Relaxed point defects in Cd4BeSe5 (I-4)

Each is one defect in a periodic cell, named by the atoms that it adds and removes. Nearby atoms may have rearranged, and its site needn't be the most stable one. Unless it was free, the lattice is the bulk crystal's, which may come from another functional.

Be in place of one Se atom (Be6Cd20Se24, charge -2), loosely relaxed in r2SCAN+rVV10:
50
Lattice="0 9.2909 -5.9295 9.2909 0 -5.9295 -4.6455 -4.6455 -8.8942" pbc="T T T"
Cd 3.658 1.917 -17.615
Se 0.057 4.597 -16.253
Se 5.441 2.856 -15.915
Be 4.636 4.72 -14.933
Cd 0.977 2.596 -14.759
Cd 2.663 -1.002 -14.339
Se 2.859 4.156 -13.667
Se -2.879 5.182 -13.631
Se 6.301 5.453 -13.548
Be 4.41 0.01 -13.268
Se -0.827 1.594 -13.093
Se 0.505 -1.825 -12.997
Cd 5.65 -1.824 -12.567
Cd 3.879 2.067 -12.418
Cd 5.608 7.369 -11.857
Cd 2.01 -3.679 -11.818
Cd 7.309 3.725 -11.786
Cd 1.901 5.728 -11.808
Be -0.074 -0.054 -11.727
Cd -2.039 3.537 -11.742
Se 1.753 0.791 -10.712
Se 7.642 8.427 -10.528
Se 4.067 -2.877 -10.377
Se -0.024 4.619 -10.409
Se -1.764 -0.643 -10.35
Se 5.328 2.974 -10.209
Se 3.865 6.333 -10.142
Cd 2.735 -0.994 -9.034
Cd 6.585 0.97 -8.966
Cd 1.019 2.622 -9.022
Cd -1.022 6.601 -8.98
Cd -0.935 -2.69 -8.899
Be 4.661 4.634 -8.865
Cd 2.725 8.34 -8.824
Cd -2.827 0.822 -8.111
Se 2.934 3.856 -7.63
Se 6.307 5.296 -7.509
Se 4.623 -0.011 -7.441
Se 0.821 -1.564 -7.227
Se 0.75 7.529 -7.248
Se 8.395 1.629 -7.146
Se -0.607 1.808 -7.105
Cd 3.567 1.899 -5.974
Be -0.015 9.219 -5.976
Cd 1.898 5.556 -5.887
Be -0.001 0.05 -5.847
Se -1.738 -0.822 -4.741
Se 1.635 0.804 -4.522
Se -0.018 4.64 -4.342
Cd 0.956 2.725 -2.766

Be in place of one Se atom (Be6Cd20Se24, charge -4), loosely relaxed in r2SCAN+rVV10:
50
Lattice="0 9.2909 -5.9295 9.2909 0 -5.9295 -4.6455 -4.6455 -8.8942" pbc="T T T"
Cd 3.692 2.019 -17.704
Se 0.091 4.714 -16.343
Se 3.968 6.258 -16.056
Se 5.439 2.904 -15.956
Cd 3.135 -0.59 -14.919
Cd 0.998 2.763 -14.755
Be 4.586 4.613 -14.756
Se -2.899 5.244 -13.583
Se 6.318 5.407 -13.469
Se 2.935 3.936 -13.418
Se 0.919 -1.57 -13.271
Se -0.774 1.666 -13.106
Be 4.352 -0.155 -13.046
Cd 5.574 -1.823 -12.188
Cd 3.908 1.779 -12.009
Cd 2.077 -3.495 -11.906
Be 0.059 -0.056 -11.86
Cd 5.592 7.372 -11.859
Cd 7.306 3.602 -11.779
Cd 1.832 5.679 -11.838
Cd -2.024 3.592 -11.744
Se -1.661 -0.755 -10.617
Se 7.631 8.507 -10.587
Se 1.624 0.827 -10.527
Se -0.018 4.573 -10.326
Se 3.784 6.369 -10.188
Se 5.386 3.042 -10.067
Cd 2.696 -1.018 -9.004
Cd 6.564 0.924 -8.959
Cd -1.025 -2.662 -8.922
Be 4.574 4.715 -8.873
Cd -0.973 6.535 -8.872
Cd 2.716 8.414 -8.857
Cd 0.829 2.573 -8.772
Cd -3.259 0.443 -8.6
Se 6.212 5.564 -7.659
Se 2.907 3.856 -7.611
Se 4.595 0.002 -7.425
Se 0.753 -1.616 -7.234
Se -0.975 1.582 -7.178
Se 8.462 1.589 -7.243
Se 0.816 7.547 -7.208
Be 0.029 9.254 -5.967
Be -0.059 0.02 -5.887
Cd 3.748 2 -5.879
Cd 1.956 5.566 -5.851
Se 1.669 0.809 -4.677
Se -1.642 -0.888 -4.618
Se -0.035 4.656 -4.381
Cd 0.977 2.668 -2.904

Be in place of one Se atom (Be6Cd20Se24, charge +1, atomic moments summing to 0.5 μB), relaxed in r2SCAN+rVV10:
50
Lattice="0 9.2909 -5.9295 9.2909 0 -5.9295 -4.6455 -4.6455 -8.8942" pbc="T T T"
Cd 3.708 1.918 -17.79
Se -0.033 4.615 -16.192
Se 5.471 2.986 -16.131
Be 4.679 4.653 -14.882
Cd 1.02 2.636 -14.797
Cd 2.926 -0.962 -14.638
Se 3.107 3.729 -13.569
Se 6.356 5.428 -13.603
Se -0.809 1.746 -13.096
Se 0.736 -1.668 -12.989
Cd 4.314 1.542 -12.476
Cd 5.226 -1.401 -12.283
Be 2.499 -0.787 -12.034
Cd 7.383 3.674 -11.878
Cd -1.97 3.839 -11.887
Cd 2.104 5.489 -11.864
Cd 5.663 7.297 -11.867
Cd 1.937 -3.861 -11.745
Be -0.098 0.104 -11.742
Se 1.852 0.808 -10.727
Se 7.644 8.494 -10.574
Se -1.731 -0.675 -10.418
Se 0.058 4.675 -10.418
Se 3.887 -2.837 -10.271
Se 5.396 2.889 -10.305
Se 3.95 6.28 -10.13
Cd 6.652 0.994 -8.973
Cd -0.999 6.667 -9
Be -4.614 -4.591 -8.884
Be 4.747 4.568 -8.912
Cd 2.736 8.271 -8.863
Cd -0.962 -2.659 -8.828
Cd 2.699 -0.951 -8.801
Cd 0.996 2.863 -8.83
Cd -2.878 1.017 -8.639
Se -3.078 -3.632 -7.554
Se 3.071 3.872 -7.567
Se 6.431 5.32 -7.531
Se 4.74 -0.017 -7.425
Se -0.688 1.65 -7.243
Se 8.51 1.71 -7.197
Se 0.754 7.649 -7.226
Se 0.853 -1.735 -7.134
Cd 3.589 1.829 -6.023
Be 0.009 -0.027 -5.907
Cd 1.958 5.672 -5.923
Se -1.812 -0.795 -4.819
Se 1.673 0.769 -4.58
Se 0.036 4.636 -4.469
Cd 1.021 2.747 -2.931

Be in place of one Se atom (Be6Cd20Se24, charge -3, atomic moments summing to 0.5 μB), relaxed in r2SCAN+rVV10:
50
Lattice="0 9.2909 -5.9295 9.2909 0 -5.9295 -4.6455 -4.6455 -8.8942" pbc="T T T"
Cd 3.71 1.997 -17.736
Se 0.054 4.686 -16.31
Se 3.921 6.268 -16.083
Se 5.477 2.886 -16.015
Be 4.649 -4.591 -14.804
Cd 3.028 -0.395 -14.8
Cd 1.027 2.728 -14.794
Be 4.602 4.574 -14.802
Se 6.307 5.398 -13.502
Se -3.033 5.465 -13.451
Se 3.009 3.786 -13.431
Se 0.942 -1.581 -13.287
Be 4.686 0.019 -13.315
Se -0.767 1.693 -13.113
Cd 1.999 -3.545 -11.889
Cd 5.564 -1.504 -11.873
Be 0.048 -0.062 -11.92
Cd 3.682 1.45 -11.873
Cd 1.883 5.563 -11.909
Cd 5.595 7.346 -11.856
Cd 7.231 3.552 -11.818
Cd -2.036 3.682 -11.821
Se -1.622 -0.926 -10.758
Se 7.605 8.513 -10.576
Se 1.524 0.757 -10.446
Se -0.018 4.598 -10.352
Se 3.765 6.338 -10.216
Se 5.297 2.956 -10.14
Cd -1.076 -2.712 -8.879
Cd 2.659 -1.068 -8.914
Cd -2.937 0.387 -8.862
Cd 6.588 1.026 -8.853
Be 4.566 4.669 -8.935
Cd 2.713 8.366 -8.861
Cd 0.852 2.669 -8.769
Cd -0.925 6.531 -8.817
Se 6.205 5.544 -7.732
Se 2.927 3.87 -7.594
Se 4.599 -0.017 -7.424
Se 0.721 -1.688 -7.193
Se -0.905 1.583 -7.19
Se 8.434 1.727 -7.127
Se 0.828 7.627 -7.143
Be -0.012 0.014 -5.884
Cd 3.759 1.982 -5.895
Cd 1.944 5.59 -5.842
Se 1.707 0.796 -4.674
Se -1.556 -0.794 -4.487
Se -0.079 4.629 -4.443
Cd 0.869 2.639 -2.945

One interstitial Be atom (Be11Cd40Se50, charge +2), relaxed in r2SCAN+rVV10:
101
Lattice="9.2909 9.2909 -5.9295 13.9364 -4.6455 -2.9647 0 -9.2909 -11.8589" pbc="T T T"
Se 21.593 -5.412 -19.47
Cd 16.615 -5.589 -17.758
Cd 20.532 -3.679 -17.785
Cd 14.892 -1.968 -17.787
Se 16.91 -10.075 -16.526
Se 16.902 -0.793 -16.533
Se 18.58 -4.634 -16.306
Se 14.725 -6.32 -16.072
Se 13.145 -2.99 -16.11
Cd 15.879 0.963 -14.868
Cd 12.04 -10.231 -14.788
Cd 15.904 -8.338 -14.826
Cd 10.241 -6.583 -14.831
Be 13.92 -4.644 -14.813
Cd 8.331 -2.693 -14.824
Cd 17.605 -2.686 -14.833
Cd 11.956 -1.017 -14.824
Cd 21.246 -0.946 -14.823
Se 15.604 -3.859 -13.558
Se 6.303 -3.848 -13.569
Se 12.235 -5.409 -13.541
Se 13.946 -0.046 -13.396
Se 14 -9.29 -13.275
Se 17.816 1.624 -13.202
Se 10.109 -10.941 -13.129
Se 8.503 -7.587 -13.115
Se 10.061 -1.679 -13.113
Se 19.357 -1.671 -13.142
Se 8.488 1.667 -13.087
Be 0.029 -9.267 -11.861
Be 9.284 -9.281 -11.864
Cd 3.685 -7.353 -11.903
Cd 12.936 -7.324 -11.89
Cd 7.304 -5.588 -11.865
Cd 16.621 -5.61 -11.886
Cd 5.579 -1.96 -11.883
Cd 14.868 -1.985 -11.871
Be 18.588 -0.004 -11.871
Cd 12.862 1.709 -11.865
Cd 11.176 -3.704 -11.826
Be 9.248 -0.037 -11.837
Cd 22.219 1.982 -11.823
Se 1.71 -8.502 -10.566
Se 10.962 -8.496 -10.591
Se 7.569 -0.807 -10.556
Se 16.875 -0.768 -10.634
Se 20.226 0.795 -10.57
Se 10.88 0.75 -10.511
Se 9.215 -4.641 -10.316
Se 14.659 3.057 -10.344
Se 9.222 4.633 -10.302
Se 5.401 -6.315 -10.161
Se 14.68 -6.248 -10.217
Se 13.107 -2.962 -10.177
Se 3.861 -2.981 -10.144
Cd 0.895 -6.659 -8.885
Cd 10.293 -6.587 -8.912
Be 4.631 -4.65 -8.911
Be 13.903 -4.61 -8.899
Cd 8.395 -2.64 -8.875
Cd 17.615 -2.637 -8.915
Cd 11.968 -0.992 -8.851
Cd 15.931 0.919 -8.895
Cd 6.621 1.007 -8.895
Cd 19.588 2.693 -8.853
Be 13.935 4.663 -8.881
Cd 10.254 2.701 -8.85
Se 15.602 -3.818 -7.66
Se 12.263 -5.417 -7.606
Se 12.274 3.881 -7.641
Se 15.605 5.426 -7.64
Se 4.615 0.069 -7.462
Se 13.927 0.073 -7.457
Se 3.032 -5.369 -7.437
Se 6.235 -3.908 -7.444
Se 8.504 1.676 -7.178
Se 17.775 1.711 -7.213
Se 10.092 7.622 -7.214
Se 10.075 -1.679 -7.136
Cd 14.893 -1.893 -5.971
Cd 7.582 -5.69 -5.912
Be 4.639 -4.633 -5.926
Cd 11.286 -3.682 -5.883
Cd 1.697 -3.578 -5.896
Cd 5.707 -1.691 -5.939
Be 9.321 0.034 -5.895
Be 18.563 0.018 -5.947
Cd 12.983 1.994 -5.916
Cd 7.337 3.696 -5.925
Cd 11.23 5.604 -5.922
Se 7.679 -0.735 -4.577
Se 11.003 0.801 -4.632
Se 9.282 4.654 -4.451
Se 9.341 -4.617 -4.376
Se 3.909 -3.022 -4.406
Se 5.418 2.995 -4.252
Se 13.195 -2.938 -4.236
Cd 2.644 -0.856 -2.966
Cd 8.339 -2.675 -2.915
Cd 6.593 1.033 -2.935
Se 4.647 -0.037 -1.518

One interstitial Cd atom (Be10Cd41Se50, charge +2), loosely relaxed in r2SCAN+rVV10:
101
Lattice="9.2909 9.2909 -5.9295 13.9364 -4.6455 -2.9647 0 -9.2909 -11.8589" pbc="T T T"
Se 21.572 -5.395 -19.482
Be 18.592 -9.265 -17.792
Cd 16.646 -5.579 -17.797
Cd 20.531 -3.65 -17.799
Cd 14.917 -1.926 -17.831
Se 16.925 -10.042 -16.516
Se 16.931 -0.794 -16.53
Se 18.599 -4.629 -16.325
Se 14.757 -6.28 -16.09
Se 13.19 -2.957 -16.111
Cd 8.228 -2.763 -14.971
Cd 12.001 -0.925 -15.001
Cd 16.074 1.077 -14.936
Cd 11.992 -10.236 -14.831
Cd 15.904 -8.299 -14.824
Cd 10.247 -6.617 -14.835
Be 13.955 -4.625 -14.826
Cd 17.675 -2.685 -14.846
Cd 21.276 -0.942 -14.819
Se 12.289 -5.468 -13.578
Se 15.663 -3.881 -13.573
Se 6.325 -3.838 -13.532
Se 13.945 -9.269 -13.367
Se 13.985 0.086 -13.375
Se 4.649 -9.264 -13.346
Se 10.056 -1.687 -13.175
Se 10.098 -10.932 -13.139
Se 8.513 -7.597 -13.123
Se 19.377 -1.641 -13.132
Se 8.497 1.699 -13.14
Se 17.816 1.709 -13.1
Be 9.31 -9.273 -11.866
Cd 12.995 -7.363 -11.858
Cd 3.696 -7.309 -11.895
Cd 7.318 -5.612 -11.867
Cd 15.173 -1.977 -11.901
Cd 5.61 -1.913 -11.872
Be 9.229 0.048 -11.866
Be 18.624 0.028 -11.851
Cd 22.287 1.988 -11.876
Cd 13.003 2.172 -11.865
Cd 16.673 -5.62 -11.844
Cd 11.142 -3.928 -11.849
Cd 12.223 -1.003 -11.782
Se 10.973 -8.483 -10.579
Se 1.66 -8.429 -10.618
Se 7.615 -0.757 -10.587
Se 20.294 0.821 -10.59
Se 16.981 -0.742 -10.526
Se 10.92 0.91 -10.519
Se 9.301 4.681 -10.396
Se 9.222 -4.66 -10.308
Se 5.415 -6.307 -10.159
Se 14.724 -6.279 -10.189
Se 3.883 -2.956 -10.185
Se 13.144 -2.916 -10.189
Se 14.766 3.018 -10.153
Cd 0.931 -6.558 -8.903
Cd 10.29 -6.602 -8.873
Be 13.976 -4.665 -8.862
Be 4.652 -4.609 -8.896
Cd 8.28 -2.653 -8.893
Cd 17.671 -2.691 -8.861
Cd 6.585 0.991 -8.901
Cd 15.919 1.015 -8.87
Cd 19.566 2.714 -8.901
Be 13.963 4.696 -8.894
Cd 10.203 2.916 -8.713
Cd 11.957 -0.886 -8.646
Se 2.93 -5.345 -7.655
Se 12.278 -5.393 -7.63
Se 6.305 -3.834 -7.607
Se 15.62 -3.822 -7.628
Se 12.331 3.898 -7.577
Se 15.638 5.46 -7.627
Se 4.658 0.023 -7.406
Se 13.993 0.046 -7.365
Se 10.017 -1.699 -7.155
Se 8.488 1.675 -7.203
Se 17.826 1.707 -7.199
Se 10.093 7.648 -7.217
Cd 7.375 -5.546 -5.921
Cd 11.25 -3.695 -5.895
Cd 1.965 -3.606 -5.91
Cd 5.623 -1.918 -5.921
Cd 14.927 -1.944 -5.906
Be 9.282 0.021 -5.908
Cd 12.995 1.98 -5.879
Cd 7.343 3.704 -5.931
Cd 11.269 5.665 -5.938
Se 10.973 0.795 -4.668
Se 7.618 -0.753 -4.64
Se 9.34 4.627 -4.482
Se 9.303 -4.622 -4.419
Se 13.154 -2.951 -4.248
Se 3.872 -2.937 -4.234
Se 5.464 3.005 -4.224
Be 13.94 -4.623 -2.99
Cd 8.347 -2.653 -2.965
Cd 2.706 -0.93 -2.97
Cd 6.607 0.988 -2.95

Se in place of one Be atom (Be9Cd40Se51, charge +2), relaxed in r2SCAN+rVV10:
100
Lattice="9.2909 9.2909 -5.9295 13.9364 -4.6455 -2.9647 0 -9.2909 -11.8589" pbc="T T T"
Se 21.31 -5.529 -19.311
Cd 16.604 -5.598 -17.79
Cd 14.929 -1.947 -17.802
Cd 20.431 -3.572 -17.653
Se 16.901 -10.036 -16.51
Se 16.9 -0.78 -16.504
Se 18.524 -4.661 -16.267
Se 14.718 -6.317 -16.093
Se 13.19 -2.98 -16.096
Cd 15.89 -8.289 -14.797
Cd 10.233 -6.573 -14.806
Be 13.943 -4.658 -14.805
Cd 17.581 -2.683 -14.808
Cd 21.249 -0.953 -14.813
Cd 15.9 0.955 -14.806
Cd 11.886 -10.072 -14.722
Cd 8.349 -2.808 -14.706
Cd 12.063 -1.081 -14.697
Se 12.256 -5.433 -13.548
Se 6.279 -3.869 -13.507
Se 15.601 -3.868 -13.529
Se 4.644 -9.296 -13.336
Se 13.939 -9.276 -13.334
Se 13.966 0.014 -13.303
Se 10.026 -10.953 -13.124
Se 8.487 -7.609 -13.132
Se 10.076 -1.678 -13.114
Se 19.356 -1.682 -13.141
Se 8.496 1.671 -13.126
Se 17.8 1.676 -13.126
Cd 22.162 1.876 -11.982
Cd 3.849 -7.249 -11.945
Be 18.567 -0.015 -11.875
Be 9.266 -9.269 -11.846
Cd 12.961 -7.321 -11.84
Cd 7.362 -5.601 -11.834
Cd 16.637 -5.601 -11.838
Cd 11.248 -3.705 -11.835
Cd 14.911 -1.966 -11.847
Cd 5.598 -1.942 -11.831
Be 9.283 0 -11.849
Cd 12.975 1.956 -11.838
Se 10.957 -8.502 -10.586
Se 7.608 -0.774 -10.591
Se 16.91 -0.788 -10.583
Se 20.251 0.746 -10.592
Se 10.96 0.789 -10.598
Se 1.899 -8.408 -10.428
Se 9.294 -4.631 -10.359
Se 9.31 4.607 -10.405
Se 14.722 -6.314 -10.165
Se 3.852 -2.966 -10.152
Se 13.148 -2.97 -10.166
Se 14.741 2.984 -10.181
Se 5.462 -6.306 -10.134
Cd 19.385 2.611 -8.991
Cd 10.232 -6.599 -8.905
Be 4.65 -4.628 -8.888
Be 13.932 -4.643 -8.909
Cd 8.305 -2.678 -8.911
Cd 17.648 -2.686 -8.915
Cd 11.97 -0.967 -8.921
Cd 6.582 0.964 -8.895
Cd 15.87 0.962 -8.922
Cd 10.239 2.667 -8.897
Be 13.95 4.641 -8.906
Cd 0.93 -6.475 -8.783
Se 12.277 3.819 -7.656
Se 3.003 -5.42 -7.591
Se 12.26 -5.426 -7.628
Se 6.327 -3.854 -7.625
Se 15.614 -3.855 -7.641
Se 15.601 5.434 -7.622
Se 4.649 -0.002 -7.403
Se 13.904 0.028 -7.445
Se 10.193 7.374 -7.365
Se 10.053 -1.632 -7.234
Se 8.489 1.674 -7.21
Se 17.751 1.666 -7.192
Cd 15.007 -1.874 -6.06
Cd 11.121 -3.697 -6.037
Cd 5.635 -1.946 -5.951
Cd 7.341 -5.602 -5.946
Cd 1.955 -3.662 -5.933
Be 9.27 0.015 -5.932
Be 18.579 0.007 -5.936
Cd 12.99 1.951 -5.921
Cd 7.331 3.65 -5.92
Cd 11.333 5.432 -5.843
Se 10.938 0.84 -4.675
Se 7.617 -0.779 -4.65
Se 9.269 4.658 -4.456
Se 9.285 -4.628 -4.44
Se 13.043 -2.711 -4.398
Se 3.888 -2.994 -4.272
Se 5.427 2.977 -4.229
Cd 2.813 -0.931 -3.081
Se 13.926 -4.641 -2.968
Cd 8.293 -2.686 -2.976
Cd 6.598 0.969 -2.968

Se in place of one Cd atom (Be10Cd39Se51, charge +2), relaxed in r2SCAN+rVV10:
100
Lattice="9.2909 9.2909 -5.9295 13.9364 -4.6455 -2.9647 0 -9.2909 -11.8589" pbc="T T T"
Se 21.528 -5.446 -19.471
Cd 16.616 -5.628 -17.784
Cd 20.432 -3.724 -17.83
Cd 14.907 -1.967 -17.78
Se 16.896 -10.108 -16.551
Se 16.908 -0.791 -16.514
Se 18.549 -4.651 -16.283
Se 14.698 -6.356 -16.077
Se 13.141 -2.987 -16.099
Cd 11.905 -10.337 -14.874
Cd 16.012 -8.296 -14.898
Cd 10.223 -6.608 -14.832
Be 13.936 -4.657 -14.81
Cd 8.321 -2.717 -14.834
Cd 17.608 -2.682 -14.816
Cd 12.026 -1.01 -14.759
Cd 21.27 -0.91 -14.794
Cd 15.919 0.967 -14.825
Se 12.275 -5.503 -13.554
Se 6.309 -3.868 -13.56
Se 15.599 -3.85 -13.55
Se 14.013 -9.403 -13.302
Se 4.618 -9.317 -13.319
Se 13.962 0.016 -13.346
Se 8.471 1.65 -13.17
Se 10.056 -10.964 -13.139
Se 8.484 -7.631 -13.145
Se 10.089 -1.718 -13.143
Se 19.379 -1.684 -13.142
Se 17.812 1.675 -13.141
Be 9.267 -9.288 -11.87
Cd 3.757 -7.306 -11.904
Cd 7.359 -5.605 -11.88
Cd 16.655 -5.569 -11.869
Cd 11.257 -3.737 -11.855
Cd 5.644 -1.951 -11.886
Cd 14.909 -1.944 -11.854
Be 9.371 -0.058 -11.857
Be 18.597 0 -11.868
Cd 12.959 -7.327 -11.79
Cd 12.994 1.908 -11.822
Cd 22.271 1.971 -11.825
Se 1.664 -8.479 -10.578
Se 10.955 -8.512 -10.596
Se 16.925 -0.786 -10.594
Se 7.633 -0.741 -10.629
Se 10.974 0.78 -10.577
Se 20.266 0.781 -10.579
Se 9.282 -4.641 -10.375
Se 9.285 4.638 -10.337
Se 5.452 -6.321 -10.182
Se 14.757 -6.318 -10.184
Se 13.149 -2.982 -10.183
Se 3.874 -2.946 -10.182
Se 14.729 2.99 -10.185
Be 4.675 -4.631 -8.978
Se 0.964 -6.573 -8.94
Cd 10.258 -6.584 -8.899
Be 13.938 -4.646 -8.906
Cd 8.305 -2.682 -8.915
Cd 17.626 -2.693 -8.909
Cd 11.981 -0.992 -8.884
Cd 6.614 0.969 -8.881
Cd 15.884 0.961 -8.914
Cd 10.256 2.675 -8.874
Cd 19.516 2.678 -8.911
Be 13.926 4.643 -8.894
Se 2.988 -5.41 -7.61
Se 12.283 -5.45 -7.625
Se 6.279 -3.866 -7.629
Se 15.619 -3.872 -7.642
Se 12.259 3.859 -7.617
Se 15.597 5.418 -7.608
Se 4.659 0.004 -7.418
Se 13.93 0.001 -7.432
Se 10.055 -1.682 -7.213
Se 8.512 1.661 -7.188
Se 17.78 1.665 -7.209
Se 10.102 7.656 -7.154
Cd 11.209 -3.707 -5.962
Cd 14.882 -1.965 -5.986
Be 18.581 -0.008 -5.955
Cd 12.965 1.94 -5.955
Cd 7.353 -5.605 -5.946
Cd 1.907 -3.647 -5.866
Cd 5.606 -1.944 -5.941
Be 9.284 -0.016 -5.917
Cd 7.338 3.67 -5.925
Cd 11.232 5.593 -5.921
Se 7.606 -0.796 -4.647
Se 10.976 0.78 -4.646
Se 9.284 -4.646 -4.446
Se 9.288 4.636 -4.448
Se 13.134 -2.977 -4.276
Se 3.858 -2.975 -4.248
Se 5.431 2.961 -4.245
Be 13.83 -4.637 -2.987
Cd 8.294 -2.709 -2.975
Cd 2.683 -0.965 -2.975
Cd 6.564 0.947 -2.959

One Be vacancy (Be9Cd40Se50, charge -2), relaxed in r2SCAN+rVV10:
99
Lattice="9.2909 9.2909 -5.9295 13.9364 -4.6455 -2.9647 0 -9.2909 -11.8589" pbc="T T T"
Se 21.599 -5.412 -19.515
Be 18.561 -9.302 -17.768
Cd 16.631 -5.612 -17.785
Cd 20.525 -3.786 -17.842
Cd 14.857 -1.935 -17.796
Se 16.904 -10.115 -16.499
Se 16.901 -0.786 -16.521
Se 9.304 -4.607 -16.296
Se 18.557 -4.636 -16.281
Se 14.726 -6.326 -16.091
Se 13.118 -2.974 -16.108
Cd 12.022 -10.298 -14.902
Cd 8.254 -2.618 -14.87
Cd 21.29 -0.991 -14.864
Cd 11.98 -0.868 -14.885
Cd 15.867 -8.372 -14.819
Cd 10.241 -6.56 -14.839
Be 13.924 -4.634 -14.839
Cd 17.61 -2.68 -14.818
Cd 15.89 0.965 -14.815
Se 12.266 -5.427 -13.541
Se 6.315 -3.875 -13.537
Se 15.599 -3.855 -13.543
Se 4.625 -9.269 -13.339
Se 13.926 -9.307 -13.319
Se 13.953 -0.011 -13.326
Se 10.085 -1.665 -13.165
Se 8.497 1.661 -13.175
Se 10.115 -10.96 -13.133
Se 8.509 -7.619 -13.14
Se 19.379 -1.66 -13.144
Se 17.807 1.675 -13.14
Be 9.297 -9.301 -11.871
Cd 12.987 -7.349 -11.871
Cd 7.359 -5.612 -11.855
Cd 16.632 -5.609 -11.856
Cd 11.241 -3.646 -11.879
Cd 5.603 -1.958 -11.874
Be 9.291 0.004 -11.892
Be 18.605 0.013 -11.851
Cd 12.989 1.951 -11.87
Cd 3.629 -7.362 -11.761
Cd 14.906 -1.946 -11.841
Cd 22.374 1.954 -11.807
Se 1.629 -8.509 -10.616
Se 10.959 -8.495 -10.583
Se 7.617 -0.782 -10.597
Se 16.932 -0.793 -10.578
Se 10.965 0.789 -10.598
Se 20.262 0.825 -10.583
Se 9.314 -4.646 -10.377
Se 9.279 4.634 -10.401
Se 5.466 -6.3 -10.155
Se 14.725 -6.309 -10.163
Se 3.854 -2.975 -10.171
Se 13.145 -2.97 -10.164
Se 14.75 2.98 -10.192
Cd 1.042 -6.656 -8.931
Cd 10.299 -6.584 -8.876
Be 4.661 -4.635 -8.884
Be 13.939 -4.637 -8.87
Cd 8.343 -2.687 -8.914
Cd 17.601 -2.699 -8.86
Cd 11.984 -0.951 -8.888
Cd 6.596 0.968 -8.9
Cd 15.9 0.97 -8.902
Cd 10.264 2.704 -8.91
Be 13.955 4.646 -8.906
Cd 19.608 2.726 -8.811
Se 2.99 -5.409 -7.599
Se 12.279 -5.43 -7.586
Se 6.341 -3.841 -7.618
Se 15.606 -3.845 -7.59
Se 12.288 3.839 -7.634
Se 15.622 5.445 -7.618
Se 4.646 0.011 -7.409
Se 13.944 0.018 -7.436
Se 10.067 -1.654 -7.215
Se 8.493 1.701 -7.215
Se 17.779 1.661 -7.194
Se 10.067 7.669 -7.168
Cd 11.212 5.666 -6.024
Cd 7.388 -5.585 -5.923
Cd 1.956 -3.67 -5.907
Cd 11.318 -3.606 -5.881
Cd 5.629 -1.937 -5.929
Cd 14.8 -1.941 -5.877
Be 9.287 0.026 -5.942
Cd 12.972 1.945 -5.931
Cd 7.356 3.74 -5.918
Se 10.949 0.819 -4.656
Se 7.632 -0.777 -4.645
Se 9.325 -4.647 -4.449
Se 3.885 -2.963 -4.245
Se 13.166 -3.001 -4.202
Se 5.444 2.983 -4.241
Cd 8.377 -2.703 -2.962
Cd 2.631 -1.016 -2.912
Cd 6.573 0.956 -2.945

One Cd vacancy (Be10Cd39Se50, charge -2), relaxed in r2SCAN+rVV10:
99
Lattice="9.2909 9.2909 -5.9295 13.9364 -4.6455 -2.9647 0 -9.2909 -11.8589" pbc="T T T"
Se 21.548 -5.432 -19.486
Be 18.559 -9.293 -17.768
Cd 16.649 -5.604 -17.761
Cd 14.875 -1.949 -17.79
Cd 20.708 -3.609 -17.725
Se 16.905 -10.069 -16.473
Se 16.903 -0.794 -16.513
Se 18.633 -4.611 -16.351
Se 9.29 -4.642 -16.292
Se 14.736 -6.329 -16.082
Se 13.13 -2.941 -16.07
Cd 21.366 -1.099 -14.908
Cd 11.9 -0.83 -14.901
Cd 10.271 -6.6 -14.824
Be 13.926 -4.641 -14.828
Cd 8.334 -2.661 -14.82
Cd 17.64 -2.706 -14.833
Cd 15.842 0.962 -14.829
Cd 12.137 -10.181 -14.716
Cd 15.756 -8.404 -14.706
Se 6.319 -3.849 -13.553
Se 12.287 -5.469 -13.527
Se 15.619 -3.858 -13.549
Se 4.613 -9.256 -13.298
Se 13.897 0.002 -13.347
Se 19.401 -1.66 -13.158
Se 8.736 1.723 -13.23
Se 10.116 -10.966 -13.132
Se 14.066 -9.55 -13.127
Se 8.509 -7.617 -13.13
Se 10.087 -1.676 -13.125
Se 17.781 1.671 -13.149
Cd 13.054 -7.491 -11.953
Cd 12.875 2.06 -12.007
Be 9.312 -9.306 -11.853
Cd 11.236 -3.694 -11.874
Cd 5.583 -1.926 -11.871
Cd 14.875 -1.939 -11.884
Be 18.583 -0.002 -11.878
Be 9.249 0.062 -11.902
Cd 22.285 1.942 -11.871
Be 0.06 -9.271 -11.829
Cd 7.316 -5.614 -11.846
Cd 16.614 -5.64 -11.849
Cd 3.517 -7.368 -11.74
Se 10.987 -8.531 -10.578
Se 7.613 -0.787 -10.586
Se 16.904 -0.788 -10.592
Se 10.976 0.793 -10.595
Se 20.253 0.787 -10.585
Se 1.491 -8.342 -10.466
Se 9.29 -4.659 -10.372
Se 9.298 4.661 -10.401
Se 5.411 -6.312 -10.175
Se 14.7 -6.337 -10.173
Se 3.856 -2.965 -10.19
Se 13.142 -2.977 -10.17
Se 14.673 2.96 -10.206
Cd 10.269 -6.63 -8.919
Be 13.933 -4.663 -8.906
Cd 8.317 -2.694 -8.908
Cd 17.606 -2.695 -8.894
Cd 11.991 -0.941 -8.906
Cd 6.59 0.963 -8.899
Cd 15.856 0.977 -8.913
Cd 10.258 2.711 -8.937
Cd 19.552 2.698 -8.883
Be 13.936 4.644 -8.91
Be 4.58 -4.652 -8.841
Se 2.833 -5.463 -7.803
Se 12.249 -5.43 -7.618
Se 6.318 -3.853 -7.618
Se 15.602 -3.858 -7.611
Se 12.265 3.858 -7.611
Se 15.612 5.43 -7.618
Se 4.64 -0.001 -7.406
Se 13.942 -0.01 -7.398
Se 10.077 -1.669 -7.212
Se 8.515 1.676 -7.21
Se 17.773 1.664 -7.214
Se 10.082 7.614 -7.207
Cd 1.991 -3.777 -6.036
Cd 7.315 -5.617 -5.929
Cd 11.241 -3.674 -5.915
Cd 5.608 -1.96 -5.922
Cd 14.913 -1.955 -5.891
Be 9.302 0.001 -5.918
Cd 12.98 1.952 -5.92
Cd 7.346 3.683 -5.923
Cd 11.25 5.622 -5.915
Se 7.619 -0.788 -4.636
Se 10.988 0.764 -4.629
Se 9.272 -4.656 -4.452
Se 3.835 -2.982 -4.255
Se 13.132 -2.971 -4.242
Se 5.428 2.972 -4.237
Cd 2.707 -0.969 -2.954
Cd 8.364 -2.696 -2.94
Cd 6.575 0.956 -2.928
